Relaxed structures: Fm-3m LiI(100) on P6/mmm Li3N(10-10)

4 cells of LiI(100) on 5 of Li3N(10-10), with [01-1] along [2-423]; the film is strained by +2.1% and −4.4% in the plane and +1.1% along its normal. The learned potential PET-MAD placed the film on the substrate, for up to three pairs of terminations. DFT then relaxed up to 6 Å on each side of the interface, with the rest of the substrate held and the rest of the film rigid, and the same atoms of each slab alone.

The interface (28 I, 148 Li and 40 N atoms), relaxed in r2SCAN+rVV10:
216
Lattice="-7.2212 3.8532 0 -3.6106 -7.7063 0 0 0 60.48" pbc="T T F"
Li -3.608 -5.784 7.826
Li -7.218 -1.931 7.826
Li -3.608 -1.931 7.826
Li -7.218 1.922 7.826
Li -3.608 1.922 7.826
Li -9.023 -3.854 8.826
Li -5.412 -3.854 8.826
Li -9.023 -0.001 8.826
Li -5.412 -0.001 8.826
Li -1.801 -0.001 8.826
N -5.417 -5.782 8.879
N -9.027 -1.928 8.879
N -5.417 -1.928 8.879
N -1.806 -1.928 8.879
N -5.416 1.925 8.879
Li -3.614 -5.782 9.915
Li -7.224 -1.929 9.915
Li -3.614 -1.929 9.915
Li -7.224 1.924 9.915
Li -3.614 1.924 9.915
Li -5.422 -5.778 10.938
Li -9.032 -1.925 10.938
Li -5.422 -1.925 10.938
Li -1.811 -1.925 10.938
Li -5.422 1.928 10.938
Li -3.61 -7.705 11.979
N -3.611 -5.779 11.978
Li -7.221 -3.851 11.979
Li -3.61 -3.851 11.979
N -7.222 -1.925 11.978
N -3.611 -1.925 11.978
Li -7.221 0.002 11.979
Li -3.61 0.002 11.979
N -7.222 1.928 11.978
N -3.611 1.928 11.978
Li -5.416 -5.78 13.004
Li -9.027 -1.927 13.004
Li -5.416 -1.927 13.004
Li -1.805 -1.927 13.004
Li -5.416 1.927 13.004
Li -3.611 -5.78 14.046
Li -7.221 -1.927 14.046
Li -3.611 -1.927 14.046
Li -7.221 1.927 14.046
Li -3.611 1.927 14.046
N -5.416 -5.78 15.089
Li -9.026 -3.853 15.089
Li -5.416 -3.853 15.089
Li -1.805 -3.853 15.089
N -9.027 -1.927 15.089
N -5.416 -1.927 15.089
N -1.805 -1.927 15.089
Li -5.416 0 15.089
Li -1.805 0 15.089
N -5.416 1.927 15.089
Li -3.611 -5.78 16.131
Li -7.221 -1.927 16.131
Li -3.611 -1.927 16.131
Li -7.221 1.927 16.131
Li -3.611 1.927 16.131
Li -5.416 -5.78 17.173
Li -9.027 -1.927 17.173
Li -5.416 -1.927 17.173
Li -1.805 -1.927 17.173
Li -5.416 1.927 17.173
N -3.611 -5.78 18.216
Li -7.221 -3.853 18.216
Li -3.611 -3.853 18.216
N -7.221 -1.927 18.216
N -3.611 -1.927 18.216
Li -7.221 0 18.216
Li -3.611 0 18.216
Li 0 0 18.216
N -7.221 1.927 18.216
N -3.611 1.927 18.216
Li -5.416 -5.78 19.258
Li -9.027 -1.927 19.258
Li -5.416 -1.927 19.258
Li -1.805 -1.927 19.258
Li -5.416 1.927 19.258
Li -3.611 -5.78 20.3
Li -7.221 -1.927 20.3
Li -3.611 -1.927 20.3
Li -7.221 1.927 20.3
Li -3.611 1.927 20.3
N -5.416 -5.78 21.343
Li -9.026 -3.853 21.343
Li -5.416 -3.853 21.343
Li -1.805 -3.853 21.343
N -9.027 -1.927 21.343
N -5.416 -1.927 21.343
N -1.805 -1.927 21.343
Li -5.416 0 21.343
Li -1.805 0 21.343
N -5.416 1.927 21.343
Li -3.611 -5.78 22.385
Li -7.221 -1.927 22.385
Li -3.611 -1.927 22.385
Li -7.221 1.927 22.385
Li -3.611 1.927 22.385
Li -5.416 -5.78 23.427
Li -9.027 -1.927 23.427
Li -5.416 -1.927 23.427
Li -1.805 -1.927 23.427
Li -5.416 1.927 23.427
N -3.611 -5.78 24.469
Li -7.221 -3.853 24.469
Li -3.611 -3.853 24.469
N -7.221 -1.927 24.469
N -3.611 -1.927 24.469
Li -7.221 0 24.469
Li -3.611 0 24.469
Li 0 0 24.469
N -7.221 1.927 24.469
N -3.611 1.927 24.469
Li -5.416 -5.78 25.512
Li -9.027 -1.927 25.512
Li -5.416 -1.927 25.512
Li -1.805 -1.927 25.512
Li -5.416 1.927 25.512
Li -3.611 -5.78 26.554
Li -7.221 -1.927 26.554
Li -3.611 -1.927 26.554
Li -7.221 1.927 26.554
Li -3.611 1.927 26.554
N -5.409 -5.779 27.594
Li -9.026 -3.856 27.61
Li -5.413 -3.854 27.6
N -9.021 -1.927 27.612
N -5.422 -1.93 27.596
N -1.804 -1.924 27.575
Li -9.022 0.002 27.605
Li -5.416 -0.004 27.593
Li -1.804 0.002 27.592
N -5.413 1.922 27.579
Li -7.215 -5.78 28.629
Li -3.606 -5.78 28.641
Li -7.216 -1.941 28.645
Li -3.61 -1.932 28.624
Li -7.22 1.923 28.626
Li -1.801 -1.898 29.638
Li -5.415 1.905 29.641
Li -5.418 -5.767 29.683
Li -9.022 -1.908 29.705
Li -5.404 -1.926 29.681
N -3.614 -5.765 30.739
N -3.585 -1.925 30.672
N -7.223 1.934 30.681
N -3.626 1.932 30.69
Li -7.201 -3.854 30.797
Li -3.608 -3.847 30.759
N -7.198 -1.935 30.779
Li -7.196 0.004 30.837
Li -3.6 0.006 30.768
Li -0.029 0.007 30.795
Li -1.8 -1.998 31.71
Li -5.437 2.02 31.705
Li -5.455 -5.768 31.784
Li -9.038 -1.959 31.798
Li -5.312 -1.908 31.771
I -9.643 -3.738 34.485
Li -7.033 -2.608 34.51
I -7.939 0.235 34.526
I -6.045 -5.625 34.64
I -4.305 -1.696 34.616
Li -3.413 -4.579 34.691
Li -1.537 -0.709 34.866
Li -5.154 1.12 34.89
Li -7.891 0.156 37.545
Li -6.072 -5.562 37.617
I -3.362 -4.64 37.628
Li -9.67 -3.656 37.557
I -6.989 -2.705 37.607
Li -4.29 -1.766 37.597
I -1.556 -0.783 37.663
I -5.183 1.149 37.674
I -6.078 -5.596 40.648
Li -3.37 -4.632 40.648
I -9.688 -3.669 40.648
Li -6.98 -2.706 40.648
I -4.272 -1.743 40.648
Li -1.564 -0.779 40.648
I -7.883 0.184 40.648
Li -5.175 1.147 40.648
Li -6.078 -5.596 43.666
I -3.37 -4.632 43.666
Li -9.688 -3.669 43.666
I -6.98 -2.706 43.666
Li -4.272 -1.743 43.666
I -1.564 -0.779 43.666
Li -7.883 0.184 43.666
I -5.175 1.147 43.666
I -6.078 -5.596 46.684
Li -3.37 -4.632 46.684
I -9.688 -3.669 46.684
Li -6.98 -2.706 46.684
I -4.272 -1.743 46.684
Li -1.564 -0.779 46.684
I -7.883 0.184 46.684
Li -5.175 1.147 46.684
I -3.377 -4.636 49.623
I -6.988 -2.71 49.623
I -1.572 -0.783 49.623
I -5.183 1.143 49.623
Li -6.085 -5.59 49.789
Li -9.695 -3.663 49.789
Li -4.279 -1.737 49.789
Li -7.89 0.19 49.789
Li -3.365 -4.623 52.43
Li -6.975 -2.696 52.43
Li -1.559 -0.77 52.43
Li -5.17 1.157 52.43
I -6.071 -5.595 52.716
I -9.682 -3.669 52.716
I -4.266 -1.742 52.716
I -7.876 0.184 52.716

The strained slab of Fm-3m LiI(100) alone (28 I and 28 Li atoms), relaxed in r2SCAN+rVV10:
56
Lattice="-7.2212 3.8532 0 -3.6106 -7.7063 0 0 0 32" pbc="T T F"
I -6.07 -5.605 6.952
I -9.681 -3.678 6.952
I -4.265 -1.752 6.952
I -7.875 0.175 6.952
Li -3.362 -4.637 7.24
Li -6.973 -2.71 7.24
Li -1.557 -0.784 7.24
Li -5.168 1.143 7.24
Li -6.071 -5.598 9.902
Li -9.682 -3.671 9.902
Li -4.266 -1.745 9.902
Li -7.877 0.182 9.902
I -3.364 -4.638 10.041
I -6.974 -2.711 10.041
I -1.558 -0.785 10.041
I -5.169 1.142 10.041
I -6.072 -5.602 12.981
Li -3.364 -4.639 12.981
I -9.683 -3.675 12.981
Li -6.975 -2.712 12.981
I -4.267 -1.749 12.981
Li -1.559 -0.785 12.981
I -7.878 0.178 12.981
Li -5.17 1.141 12.981
Li -6.072 -5.602 15.998
I -3.364 -4.639 15.998
Li -9.683 -3.675 15.998
I -6.975 -2.712 15.998
Li -4.267 -1.749 15.998
I -1.559 -0.785 15.998
Li -7.878 0.178 15.998
I -5.17 1.141 15.998
I -6.072 -5.602 19.016
Li -3.364 -4.639 19.016
I -9.683 -3.675 19.016
Li -6.975 -2.712 19.016
I -4.267 -1.749 19.016
Li -1.559 -0.785 19.016
I -7.878 0.178 19.016
Li -5.17 1.141 19.016
I -3.372 -4.643 21.956
I -6.983 -2.716 21.956
I -1.567 -0.789 21.956
I -5.177 1.137 21.956
Li -6.079 -5.596 22.122
Li -9.69 -3.669 22.122
Li -4.274 -1.743 22.122
Li -7.885 0.184 22.122
Li -3.359 -4.629 24.762
Li -6.97 -2.703 24.762
Li -1.554 -0.776 24.762
Li -5.165 1.151 24.762
I -6.066 -5.602 25.048
I -9.676 -3.675 25.048
I -4.261 -1.748 25.048
I -7.871 0.178 25.048
